Relaxed structures from a DFT study of an adlayer of EtCp on Rh(211)

They can include metastable forms and reference structures, such as a clean host or a free molecule. Learned potentials proposed many of the starting structures, and made any amorphous part.

A slab (C7H9Rh120), relaxed in rev-vdW-DF2 with the first 60 atoms held:
136
Lattice="13.4753 0 0 -2.6951 13.2031 0 0 0 30" pbc="T T F"
Rh 6.738 0 6
Rh -0.27 1.32 6
Rh 6.199 2.641 6
Rh -0.808 3.961 6
Rh 5.66 5.281 6
Rh -1.347 6.601 6
Rh 5.121 7.922 6
Rh -1.887 9.242 6
Rh 4.582 10.562 6
Rh -2.426 11.883 6
Rh 2.156 0.44 6.778
Rh 8.624 1.76 6.778
Rh 1.617 3.081 6.778
Rh 8.085 4.401 6.778
Rh 1.078 5.721 6.778
Rh 7.546 7.042 6.778
Rh 0.539 8.362 6.778
Rh 7.007 9.682 6.778
Rh 0 11.002 6.778
Rh 6.468 12.323 6.778
Rh 11.05 0.88 7.556
Rh 4.043 2.2 7.556
Rh 10.511 3.521 7.556
Rh 3.504 4.841 7.556
Rh 9.972 6.161 7.556
Rh 2.965 7.482 7.556
Rh 9.433 8.802 7.556
Rh 2.426 10.122 7.556
Rh 8.894 11.443 7.556
Rh 1.887 12.763 7.556
Rh 0 0 8.334
Rh 6.468 1.32 8.334
Rh -0.539 2.641 8.334
Rh 5.929 3.961 8.334
Rh -1.078 5.281 8.334
Rh 5.39 6.601 8.334
Rh -1.617 7.922 8.334
Rh 4.851 9.242 8.334
Rh -2.156 10.562 8.334
Rh 4.312 11.883 8.334
Rh 8.894 0.44 9.112
Rh 1.887 1.76 9.112
Rh 8.355 3.081 9.112
Rh 1.347 4.401 9.112
Rh 7.816 5.721 9.112
Rh 0.808 7.042 9.112
Rh 7.277 8.362 9.112
Rh 0.27 9.682 9.112
Rh 6.738 11.002 9.112
Rh -0.269 12.323 9.112
Rh 4.312 0.88 9.89
Rh 10.78 2.2 9.89
Rh 3.773 3.521 9.89
Rh 10.241 4.841 9.89
Rh 3.234 6.161 9.89
Rh 9.702 7.482 9.89
Rh 2.695 8.802 9.89
Rh 9.163 10.122 9.89
Rh 2.156 11.443 9.89
Rh 8.624 12.763 9.89
Rh 13.187 1.317 10.652
Rh 6.176 2.637 10.654
Rh 12.647 3.959 10.653
Rh 5.637 5.278 10.655
Rh 12.11 6.603 10.659
Rh 5.098 7.919 10.662
Rh 11.575 9.24 10.658
Rh 4.563 10.558 10.661
Rh 11.035 11.876 10.659
Rh 4.02 13.198 10.661
Rh 2.128 0.423 11.397
Rh 8.589 1.752 11.392
Rh 1.586 3.075 11.39
Rh 8.05 4.394 11.393
Rh 1.045 5.727 11.397
Rh 7.513 7.035 11.392
Rh 0.51 8.369 11.419
Rh 6.985 9.677 11.386
Rh -0.023 10.985 11.418
Rh 6.444 12.317 11.385
Rh 11.045 0.881 12.175
Rh 4.041 2.191 12.176
Rh 10.504 3.52 12.175
Rh 3.498 4.851 12.177
Rh 9.966 6.16 12.176
Rh 2.962 7.504 12.2
Rh 9.431 8.802 12.178
Rh 2.427 10.122 12.19
Rh 8.893 11.444 12.178
Rh 1.892 12.745 12.197
Rh 13.464 0.008 13.033
Rh 6.469 1.32 13.041
Rh 12.929 2.643 13.036
Rh 5.927 3.964 13.038
Rh 12.387 5.276 13.034
Rh 5.389 6.61 13.04
Rh 11.851 7.924 13.041
Rh 4.861 9.254 13.04
Rh 11.314 10.564 13.039
Rh 4.322 11.883 13.032
Rh 8.883 0.44 13.693
Rh 1.862 1.768 13.69
Rh 8.341 3.079 13.693
Rh 1.328 4.388 13.69
Rh 7.803 5.72 13.693
Rh 0.792 7.005 13.681
Rh 7.266 8.362 13.694
Rh 6.732 11.002 13.691
Rh -0.301 12.353 13.681
Rh 0.217 9.673 13.82
Rh 4.246 0.902 14.408
Rh 10.722 2.19 14.414
Rh 3.712 3.509 14.408
Rh 10.181 4.829 14.413
Rh 3.181 6.115 14.408
Rh 9.642 7.47 14.415
Rh 9.106 10.11 14.417
Rh 8.568 12.752 14.415
Rh 2.635 8.769 14.469
Rh 2.079 11.446 14.464
C 0.343 9.713 15.979
H 4.826 12.153 15.973
C 1.416 8.733 16.266
H -0.695 9.499 16.256
C 0.94 11.036 16.264
H 1.205 7.705 16.563
C 2.625 9.443 16.566
C 2.334 10.884 16.591
H 0.337 11.898 16.559
C 4.659 11.859 17.022
H 3.502 9.011 17.052
H 5.098 10.858 17.157
H 2.756 12.887 17.198
C 3.167 11.876 17.357
H 5.21 12.56 17.665
H 3.034 11.653 18.435

A slab (C7H9Rh120), relaxed in rev-vdW-DF2 with the first 60 atoms held:
136
Lattice="13.4753 0 0 -2.6951 13.2031 0 0 0 30" pbc="T T F"
Rh 6.738 0 6
Rh -0.27 1.32 6
Rh 6.199 2.641 6
Rh -0.808 3.961 6
Rh 5.66 5.281 6
Rh -1.347 6.601 6
Rh 5.121 7.922 6
Rh -1.887 9.242 6
Rh 4.582 10.562 6
Rh -2.426 11.883 6
Rh 2.156 0.44 6.778
Rh 8.624 1.76 6.778
Rh 1.617 3.081 6.778
Rh 8.085 4.401 6.778
Rh 1.078 5.721 6.778
Rh 7.546 7.042 6.778
Rh 0.539 8.362 6.778
Rh 7.007 9.682 6.778
Rh 0 11.002 6.778
Rh 6.468 12.323 6.778
Rh 11.05 0.88 7.556
Rh 4.043 2.2 7.556
Rh 10.511 3.521 7.556
Rh 3.504 4.841 7.556
Rh 9.972 6.161 7.556
Rh 2.965 7.482 7.556
Rh 9.433 8.802 7.556
Rh 2.426 10.122 7.556
Rh 8.894 11.443 7.556
Rh 1.887 12.763 7.556
Rh 0 0 8.334
Rh 6.468 1.32 8.334
Rh -0.539 2.641 8.334
Rh 5.929 3.961 8.334
Rh -1.078 5.281 8.334
Rh 5.39 6.601 8.334
Rh -1.617 7.922 8.334
Rh 4.851 9.242 8.334
Rh -2.156 10.562 8.334
Rh 4.312 11.883 8.334
Rh 8.894 0.44 9.112
Rh 1.887 1.76 9.112
Rh 8.355 3.081 9.112
Rh 1.347 4.401 9.112
Rh 7.816 5.721 9.112
Rh 0.808 7.042 9.112
Rh 7.277 8.362 9.112
Rh 0.27 9.682 9.112
Rh 6.738 11.002 9.112
Rh -0.269 12.323 9.112
Rh 4.312 0.88 9.89
Rh 10.78 2.2 9.89
Rh 3.773 3.521 9.89
Rh 10.241 4.841 9.89
Rh 3.234 6.161 9.89
Rh 9.702 7.482 9.89
Rh 2.695 8.802 9.89
Rh 9.163 10.122 9.89
Rh 2.156 11.443 9.89
Rh 8.624 12.763 9.89
Rh 6.719 0.001 10.659
Rh 13.184 1.317 10.662
Rh 6.185 2.638 10.658
Rh 12.649 3.957 10.661
Rh 5.644 5.274 10.659
Rh 12.106 6.596 10.659
Rh 5.102 7.918 10.652
Rh 11.566 9.239 10.654
Rh 4.562 10.56 10.652
Rh 11.027 11.88 10.655
Rh 2.122 0.434 11.393
Rh 8.594 1.767 11.419
Rh 1.595 3.076 11.387
Rh 8.062 4.384 11.419
Rh 1.054 5.716 11.386
Rh 7.518 7.025 11.397
Rh 0.505 8.354 11.392
Rh 6.977 9.676 11.39
Rh -0.035 10.995 11.393
Rh 6.435 12.328 11.397
Rh 11.047 0.904 12.199
Rh 4.041 2.201 12.178
Rh 10.512 3.521 12.186
Rh 3.502 4.842 12.179
Rh 9.977 6.146 12.196
Rh 2.96 7.482 12.176
Rh 9.431 8.787 12.182
Rh 2.42 10.122 12.175
Rh 8.888 11.452 12.177
Rh 1.881 12.762 12.176
Rh -0.001 0.008 13.04
Rh 6.461 1.322 13.042
Rh -0.529 2.653 13.039
Rh 5.924 3.962 13.04
Rh -1.066 5.283 13.037
Rh 5.379 6.61 13.035
Rh -1.611 7.922 13.033
Rh 4.844 9.244 13.037
Rh 11.317 10.566 13.039
Rh 4.301 11.877 13.034
Rh 8.876 0.405 13.681
Rh 1.876 1.761 13.694
Rh 1.34 4.402 13.694
Rh 7.783 5.752 13.681
Rh 0.798 7.041 13.695
Rh 7.252 8.37 13.69
Rh 0.257 9.681 13.693
Rh 6.717 10.991 13.69
Rh -0.283 12.321 13.693
Rh 8.3 3.068 13.83
Rh 4.251 0.868 14.416
Rh 3.715 3.509 14.417
Rh 10.165 4.837 14.448
Rh 3.178 6.151 14.416
Rh 9.652 7.512 14.416
Rh 2.636 8.791 14.414
Rh 9.099 10.116 14.407
Rh 2.096 11.431 14.413
Rh 8.57 12.719 14.407
Rh 10.722 2.169 14.466
C 8.456 3.123 15.992
C 9.54 2.156 16.279
H 7.422 2.902 16.28
C 9.04 4.457 16.262
H 10.848 7.165 16.252
C 10.746 2.884 16.549
H 8.422 5.313 16.538
H 9.343 1.131 16.594
C 10.44 4.322 16.57
H 12.342 5.242 16.872
H 11.639 2.473 17.024
C 11.324 5.305 17.294
C 10.847 6.753 17.291
H 9.835 6.861 17.707
H 11.525 7.395 17.871
H 11.412 4.959 18.343

A slab (C7H9Rh120), relaxed in rev-vdW-DF2 with the first 60 atoms held:
136
Lattice="13.4753 0 0 -2.6951 13.2031 0 0 0 30" pbc="T T F"
Rh 6.738 0 6
Rh -0.27 1.32 6
Rh 6.199 2.641 6
Rh -0.808 3.961 6
Rh 5.66 5.281 6
Rh -1.347 6.601 6
Rh 5.121 7.922 6
Rh -1.887 9.242 6
Rh 4.582 10.562 6
Rh -2.426 11.883 6
Rh 2.156 0.44 6.778
Rh 8.624 1.76 6.778
Rh 1.617 3.081 6.778
Rh 8.085 4.401 6.778
Rh 1.078 5.721 6.778
Rh 7.546 7.042 6.778
Rh 0.539 8.362 6.778
Rh 7.007 9.682 6.778
Rh 0 11.002 6.778
Rh 6.468 12.323 6.778
Rh 11.05 0.88 7.556
Rh 4.043 2.2 7.556
Rh 10.511 3.521 7.556
Rh 3.504 4.841 7.556
Rh 9.972 6.161 7.556
Rh 2.965 7.482 7.556
Rh 9.433 8.802 7.556
Rh 2.426 10.122 7.556
Rh 8.894 11.443 7.556
Rh 1.887 12.763 7.556
Rh 0 0 8.334
Rh 6.468 1.32 8.334
Rh -0.539 2.641 8.334
Rh 5.929 3.961 8.334
Rh -1.078 5.281 8.334
Rh 5.39 6.601 8.334
Rh -1.617 7.922 8.334
Rh 4.851 9.242 8.334
Rh -2.156 10.562 8.334
Rh 4.312 11.883 8.334
Rh 8.894 0.44 9.112
Rh 1.887 1.76 9.112
Rh 8.355 3.081 9.112
Rh 1.347 4.401 9.112
Rh 7.816 5.721 9.112
Rh 0.808 7.042 9.112
Rh 7.277 8.362 9.112
Rh 0.27 9.682 9.112
Rh 6.738 11.002 9.112
Rh -0.269 12.323 9.112
Rh 4.312 0.88 9.89
Rh 10.78 2.2 9.89
Rh 3.773 3.521 9.89
Rh 10.241 4.841 9.89
Rh 3.234 6.161 9.89
Rh 9.702 7.482 9.89
Rh 2.695 8.802 9.89
Rh 9.163 10.122 9.89
Rh 2.156 11.443 9.89
Rh 8.624 12.763 9.89
Rh 6.719 0.001 10.659
Rh 13.184 1.317 10.662
Rh 6.185 2.638 10.657
Rh 12.649 3.957 10.661
Rh 5.644 5.274 10.659
Rh 12.106 6.596 10.659
Rh 5.102 7.918 10.652
Rh 11.566 9.239 10.654
Rh 4.562 10.56 10.652
Rh 11.027 11.879 10.655
Rh 2.122 0.434 11.393
Rh 8.594 1.767 11.419
Rh 1.595 3.075 11.387
Rh 8.062 4.384 11.419
Rh 1.054 5.716 11.386
Rh 7.518 7.025 11.397
Rh 0.505 8.354 11.392
Rh 6.977 9.676 11.39
Rh -0.035 10.995 11.393
Rh 6.435 12.328 11.397
Rh 11.047 0.903 12.198
Rh 4.041 2.201 12.178
Rh 10.512 3.521 12.186
Rh 3.502 4.842 12.179
Rh 9.977 6.146 12.196
Rh 2.96 7.482 12.176
Rh 9.431 8.787 12.182
Rh 2.42 10.122 12.175
Rh 8.888 11.452 12.177
Rh 1.881 12.762 12.176
Rh -0.001 0.008 13.04
Rh 6.461 1.322 13.042
Rh -0.529 2.653 13.039
Rh 5.924 3.962 13.04
Rh -1.066 5.282 13.037
Rh 5.378 6.61 13.034
Rh -1.611 7.922 13.033
Rh 4.844 9.244 13.037
Rh 11.317 10.565 13.039
Rh 4.301 11.877 13.034
Rh 8.875 0.404 13.681
Rh 1.876 1.761 13.694
Rh 1.34 4.402 13.694
Rh 7.783 5.751 13.681
Rh 0.798 7.04 13.695
Rh 7.252 8.37 13.69
Rh 0.256 9.681 13.693
Rh 6.717 10.99 13.69
Rh -0.283 12.321 13.693
Rh 8.3 3.069 13.829
Rh 4.251 0.868 14.415
Rh 3.714 3.509 14.417
Rh 10.165 4.836 14.448
Rh 3.178 6.151 14.415
Rh 9.651 7.511 14.415
Rh 2.636 8.791 14.414
Rh 9.1 10.115 14.407
Rh 2.096 11.431 14.413
Rh 8.57 12.719 14.407
Rh 10.721 2.167 14.465
C 8.456 3.125 15.992
C 9.535 2.152 16.277
H 7.421 2.909 16.28
C 9.047 4.455 16.264
H 10.835 7.154 16.267
C 10.745 2.872 16.549
H 8.434 5.314 16.543
H 9.332 1.127 16.588
C 10.447 4.313 16.57
H 12.352 5.23 16.848
H 11.635 2.456 17.024
C 11.341 5.29 17.288
C 10.865 6.737 17.304
H 9.865 6.843 17.748
H 11.559 7.376 17.867
H 11.447 4.936 18.333

A slab (C7H9Rh120), relaxed in rev-vdW-DF2 with the first 60 atoms held:
136
Lattice="13.4753 0 0 -2.6951 13.2031 0 0 0 30" pbc="T T F"
Rh 6.738 0 6
Rh -0.27 1.32 6
Rh 6.199 2.641 6
Rh -0.808 3.961 6
Rh 5.66 5.281 6
Rh -1.347 6.601 6
Rh 5.121 7.922 6
Rh -1.887 9.242 6
Rh 4.582 10.562 6
Rh -2.426 11.883 6
Rh 2.156 0.44 6.778
Rh 8.624 1.76 6.778
Rh 1.617 3.081 6.778
Rh 8.085 4.401 6.778
Rh 1.078 5.721 6.778
Rh 7.546 7.042 6.778
Rh 0.539 8.362 6.778
Rh 7.007 9.682 6.778
Rh 0 11.002 6.778
Rh 6.468 12.323 6.778
Rh 11.05 0.88 7.556
Rh 4.043 2.2 7.556
Rh 10.511 3.521 7.556
Rh 3.504 4.841 7.556
Rh 9.972 6.161 7.556
Rh 2.965 7.482 7.556
Rh 9.433 8.802 7.556
Rh 2.426 10.122 7.556
Rh 8.894 11.443 7.556
Rh 1.887 12.763 7.556
Rh 0 0 8.334
Rh 6.468 1.32 8.334
Rh -0.539 2.641 8.334
Rh 5.929 3.961 8.334
Rh -1.078 5.281 8.334
Rh 5.39 6.601 8.334
Rh -1.617 7.922 8.334
Rh 4.851 9.242 8.334
Rh -2.156 10.562 8.334
Rh 4.312 11.883 8.334
Rh 8.894 0.44 9.112
Rh 1.887 1.76 9.112
Rh 8.355 3.081 9.112
Rh 1.347 4.401 9.112
Rh 7.816 5.721 9.112
Rh 0.808 7.042 9.112
Rh 7.277 8.362 9.112
Rh 0.27 9.682 9.112
Rh 6.738 11.002 9.112
Rh -0.269 12.323 9.112
Rh 4.312 0.88 9.89
Rh 10.78 2.2 9.89
Rh 3.773 3.521 9.89
Rh 10.241 4.841 9.89
Rh 3.234 6.161 9.89
Rh 9.702 7.482 9.89
Rh 2.695 8.802 9.89
Rh 9.163 10.122 9.89
Rh 2.156 11.443 9.89
Rh 8.624 12.763 9.89
Rh 13.187 1.317 10.662
Rh 6.183 2.633 10.659
Rh 12.645 3.955 10.661
Rh 5.641 5.277 10.652
Rh 12.105 6.597 10.655
Rh 5.101 7.92 10.653
Rh 11.567 9.238 10.655
Rh 4.563 10.563 10.659
Rh 11.028 11.88 10.661
Rh 4.029 13.2 10.657
Rh 2.134 0.435 11.386
Rh 8.601 1.743 11.419
Rh 1.593 3.075 11.387
Rh 8.058 4.384 11.395
Rh 1.043 5.713 11.393
Rh 7.515 7.036 11.388
Rh 0.504 8.355 11.393
Rh 6.974 9.687 11.396
Rh -0.033 10.996 11.392
Rh 6.438 12.329 11.419
Rh 11.049 0.88 12.189
Rh 4.041 2.201 12.179
Rh 10.52 3.499 12.197
Rh 3.498 4.841 12.176
Rh 9.97 6.15 12.177
Rh 2.957 7.481 12.175
Rh 9.427 8.811 12.176
Rh 2.421 10.121 12.177
Rh 8.892 11.464 12.196
Rh 1.885 12.762 12.178
Rh 0.01 0.012 13.038
Rh 6.461 1.32 13.04
Rh -0.528 2.641 13.04
Rh 5.916 3.97 13.032
Rh -1.077 5.279 13.04
Rh 5.383 6.604 13.036
Rh 11.856 7.925 13.038
Rh 4.841 9.237 13.034
Rh -2.156 10.571 13.04
Rh 4.306 11.884 13.041
Rh 1.88 1.761 13.693
Rh 8.322 3.108 13.676
Rh 1.337 4.4 13.694
Rh 7.792 5.729 13.686
Rh 0.795 7.04 13.693
Rh 7.257 8.348 13.689
Rh 0.256 9.681 13.693
Rh 6.722 10.967 13.68
Rh -0.279 12.323 13.693
Rh 8.842 0.431 13.825
Rh 4.255 0.869 14.417
Rh 3.717 3.51 14.415
Rh 10.176 4.863 14.409
Rh 3.176 6.15 14.414
Rh 9.64 7.47 14.408
Rh 2.635 8.79 14.413
Rh 9.111 10.076 14.406
Rh 2.096 11.431 14.416
Rh 10.704 2.203 14.473
Rh 8.566 12.73 14.462
C 8.998 0.461 15.989
H 7.854 3.068 16.181
H 7.96 0.243 16.27
C 9.584 1.795 16.297
C 7.37 12.677 16.268
C 11.28 0.177 16.563
C 10.985 1.608 16.57
H 7.154 11.648 16.56
C 8.738 2.919 16.835
H 9.309 3.866 16.806
H 11.632 2.348 17.046
H 9.473 12.951 17.029
H 7.658 1.725 18.315
C 8.266 2.641 18.27
H 7.652 3.474 18.64
H 9.124 2.515 18.947

A slab (C7H9Rh120), relaxed in rev-vdW-DF2 with the first 60 atoms held:
136
Lattice="13.4753 0 0 -2.6951 13.2031 0 0 0 30" pbc="T T F"
Rh 6.738 0 6
Rh -0.27 1.32 6
Rh 6.199 2.641 6
Rh -0.808 3.961 6
Rh 5.66 5.281 6
Rh -1.347 6.601 6
Rh 5.121 7.922 6
Rh -1.887 9.242 6
Rh 4.582 10.562 6
Rh -2.426 11.883 6
Rh 2.156 0.44 6.778
Rh 8.624 1.76 6.778
Rh 1.617 3.081 6.778
Rh 8.085 4.401 6.778
Rh 1.078 5.721 6.778
Rh 7.546 7.042 6.778
Rh 0.539 8.362 6.778
Rh 7.007 9.682 6.778
Rh 0 11.002 6.778
Rh 6.468 12.323 6.778
Rh 11.05 0.88 7.556
Rh 4.043 2.2 7.556
Rh 10.511 3.521 7.556
Rh 3.504 4.841 7.556
Rh 9.972 6.161 7.556
Rh 2.965 7.482 7.556
Rh 9.433 8.802 7.556
Rh 2.426 10.122 7.556
Rh 8.894 11.443 7.556
Rh 1.887 12.763 7.556
Rh 0 0 8.334
Rh 6.468 1.32 8.334
Rh -0.539 2.641 8.334
Rh 5.929 3.961 8.334
Rh -1.078 5.281 8.334
Rh 5.39 6.601 8.334
Rh -1.617 7.922 8.334
Rh 4.851 9.242 8.334
Rh -2.156 10.562 8.334
Rh 4.312 11.883 8.334
Rh 8.894 0.44 9.112
Rh 1.887 1.76 9.112
Rh 8.355 3.081 9.112
Rh 1.347 4.401 9.112
Rh 7.816 5.721 9.112
Rh 0.808 7.042 9.112
Rh 7.277 8.362 9.112
Rh 0.27 9.682 9.112
Rh 6.738 11.002 9.112
Rh -0.269 12.323 9.112
Rh 4.312 0.88 9.89
Rh 10.78 2.2 9.89
Rh 3.773 3.521 9.89
Rh 10.241 4.841 9.89
Rh 3.234 6.161 9.89
Rh 9.702 7.482 9.89
Rh 2.695 8.802 9.89
Rh 9.163 10.122 9.89
Rh 2.156 11.443 9.89
Rh 8.624 12.763 9.89
Rh 13.184 1.316 10.655
Rh 6.18 2.642 10.659
Rh 12.646 3.958 10.661
Rh 5.646 5.279 10.658
Rh 12.109 6.598 10.661
Rh 5.106 7.914 10.659
Rh 11.566 9.236 10.662
Rh 4.563 10.558 10.652
Rh 11.027 11.878 10.655
Rh 4.023 13.2 10.653
Rh 2.121 0.433 11.393
Rh 8.59 1.765 11.397
Rh 1.584 3.074 11.393
Rh 8.056 4.408 11.42
Rh 1.055 5.716 11.387
Rh 7.523 7.023 11.419
Rh 0.515 8.356 11.386
Rh 6.979 9.665 11.396
Rh -0.035 10.994 11.393
Rh 6.437 12.316 11.39
Rh 11.043 0.889 12.176
Rh 4.037 2.199 12.177
Rh 10.509 3.54 12.195
Rh 3.502 4.841 12.178
Rh 9.973 6.163 12.187
Rh 2.963 7.482 12.179
Rh 9.438 8.782 12.198
Rh 2.421 10.122 12.176
Rh 8.892 11.433 12.176
Rh 1.879 12.762 12.175
Rh 13.473 0.003 13.038
Rh 6.457 1.314 13.034
Rh -0.54 2.649 13.041
Rh 5.922 3.963 13.041
Rh -1.069 5.292 13.036
Rh 5.386 6.602 13.041
Rh -1.605 7.921 13.039
Rh 4.839 9.249 13.032
Rh -2.156 10.562 13.04
Rh 4.305 11.884 13.036
Rh 8.873 0.425 13.69
Rh 1.873 1.759 13.693
Rh 8.337 3.042 13.681
Rh 1.337 4.401 13.694
Rh 0.801 7.042 13.694
Rh 7.246 8.39 13.681
Rh 0.258 9.681 13.694
Rh 6.714 11.009 13.689
Rh -0.284 12.321 13.692
Rh 7.764 5.71 13.83
Rh 4.252 0.868 14.412
Rh 10.728 2.153 14.406
Rh 3.712 3.508 14.416
Rh 3.176 6.149 14.417
Rh 2.638 8.791 14.415
Rh 9.096 10.143 14.407
Rh 2.097 11.431 14.414
Rh 8.563 12.75 14.407
Rh 10.176 4.809 14.456
Rh 9.635 7.489 14.463
C 7.922 5.723 15.995
C 8.996 4.74 16.271
H 6.886 5.51 16.28
C 8.524 7.046 16.274
H 8.784 3.711 16.569
C 10.223 5.433 16.568
C 9.92 6.871 16.553
H 7.928 7.908 16.576
H 12.332 5.367 16.908
H 11.531 3.796 17.007
H 10.569 7.612 17.023
C 11.422 4.861 17.272
C 11.312 5.01 18.799
H 11.238 6.067 19.091
H 10.422 4.49 19.181
H 12.197 4.583 19.291

A slab (C14H18Rh120), relaxed in rev-vdW-DF2 with the first 60 atoms held:
152
Lattice="13.4753 0 0 -2.6951 13.2031 0 0 0 30" pbc="T T F"
Rh 6.738 0 6
Rh -0.27 1.32 6
Rh 6.199 2.641 6
Rh -0.808 3.961 6
Rh 5.66 5.281 6
Rh -1.347 6.601 6
Rh 5.121 7.922 6
Rh -1.887 9.242 6
Rh 4.582 10.562 6
Rh -2.426 11.883 6
Rh 2.156 0.44 6.778
Rh 8.624 1.76 6.778
Rh 1.617 3.081 6.778
Rh 8.085 4.401 6.778
Rh 1.078 5.721 6.778
Rh 7.546 7.042 6.778
Rh 0.539 8.362 6.778
Rh 7.007 9.682 6.778
Rh 0 11.002 6.778
Rh 6.468 12.323 6.778
Rh 11.05 0.88 7.556
Rh 4.043 2.2 7.556
Rh 10.511 3.521 7.556
Rh 3.504 4.841 7.556
Rh 9.972 6.161 7.556
Rh 2.965 7.482 7.556
Rh 9.433 8.802 7.556
Rh 2.426 10.122 7.556
Rh 8.894 11.443 7.556
Rh 1.887 12.763 7.556
Rh 0 0 8.334
Rh 6.468 1.32 8.334
Rh -0.539 2.641 8.334
Rh 5.929 3.961 8.334
Rh -1.078 5.281 8.334
Rh 5.39 6.601 8.334
Rh -1.617 7.922 8.334
Rh 4.851 9.242 8.334
Rh -2.156 10.562 8.334
Rh 4.312 11.883 8.334
Rh 8.894 0.44 9.112
Rh 1.887 1.76 9.112
Rh 8.355 3.081 9.112
Rh 1.347 4.401 9.112
Rh 7.816 5.721 9.112
Rh 0.808 7.042 9.112
Rh 7.277 8.362 9.112
Rh 0.27 9.682 9.112
Rh 6.738 11.002 9.112
Rh -0.269 12.323 9.112
Rh 4.312 0.88 9.89
Rh 10.78 2.2 9.89
Rh 3.773 3.521 9.89
Rh 10.241 4.841 9.89
Rh 3.234 6.161 9.89
Rh 9.702 7.482 9.89
Rh 2.695 8.802 9.89
Rh 9.163 10.122 9.89
Rh 2.156 11.443 9.89
Rh 8.624 12.763 9.89
Rh 6.718 0 10.665
Rh 13.186 1.317 10.659
Rh 6.183 2.638 10.657
Rh 12.65 3.958 10.659
Rh 5.643 5.274 10.659
Rh 12.108 6.601 10.665
Rh 5.101 7.919 10.659
Rh 11.574 9.24 10.657
Rh 4.565 10.56 10.659
Rh 11.033 11.876 10.659
Rh 2.128 0.424 11.397
Rh 8.594 1.766 11.419
Rh 1.598 3.076 11.384
Rh 8.061 4.384 11.419
Rh 1.055 5.728 11.39
Rh 7.518 7.026 11.397
Rh 0.508 8.368 11.419
Rh 6.988 9.678 11.384
Rh -0.025 10.985 11.419
Rh 6.445 12.33 11.39
Rh 11.046 0.903 12.198
Rh 4.043 2.19 12.177
Rh 10.51 3.52 12.188
Rh 3.501 4.852 12.178
Rh 9.976 6.142 12.197
Rh 2.961 7.504 12.198
Rh 9.433 8.792 12.177
Rh 2.425 10.121 12.189
Rh 8.891 11.454 12.178
Rh 1.891 12.743 12.197
Rh 13.464 0.013 13.035
Rh 6.463 1.317 13.043
Rh -0.535 2.651 13.037
Rh 5.923 3.961 13.039
Rh 12.397 5.272 13.027
Rh 5.379 6.614 13.035
Rh 11.853 7.919 13.043
Rh 4.855 9.252 13.037
Rh 11.313 10.563 13.039
Rh 4.312 11.873 13.028
Rh 8.879 0.404 13.681
Rh 1.864 1.77 13.691
Rh 1.335 4.389 13.689
Rh 7.784 5.752 13.68
Rh 0.794 7.005 13.68
Rh 7.254 8.371 13.691
Rh 6.725 10.99 13.689
Rh -0.301 12.353 13.68
Rh 8.301 3.069 13.82
Rh 0.216 9.671 13.819
Rh 4.246 0.902 14.411
Rh 3.714 3.508 14.412
Rh 3.184 6.115 14.41
Rh 9.636 7.504 14.411
Rh 9.104 10.11 14.411
Rh 8.574 12.717 14.41
Rh 10.721 2.167 14.471
Rh 10.163 4.845 14.466
Rh 2.635 8.768 14.471
Rh 2.078 11.446 14.467
C 8.428 3.103 15.979
H -0.577 5.593 16
C 0.34 9.704 15.978
H 4.812 12.191 16.002
C 9.506 2.13 16.267
H 7.39 2.885 16.255
C 9.017 4.431 16.262
C 1.416 8.729 16.265
H -0.699 9.487 16.253
C 0.932 11.031 16.263
H 9.303 1.1 16.562
C 10.712 2.847 16.566
C 10.412 4.287 16.59
H 8.409 5.29 16.554
H 1.211 7.699 16.558
C 2.623 9.443 16.566
C 2.326 10.883 16.591
H 0.325 11.89 16.556
C -0.749 5.276 17.043
C 4.642 11.871 17.043
H 11.591 2.42 17.052
H 3.501 9.014 17.053
H -0.306 4.275 17.157
H 10.815 6.29 17.213
H 5.084 10.868 17.151
H 2.73 12.884 17.221
C 11.232 5.28 17.369
C 3.148 11.873 17.373
H -0.206 5.961 17.712
H 5.186 12.553 17.714
H 11.096 5.05 18.445
H 3.013 11.639 18.448
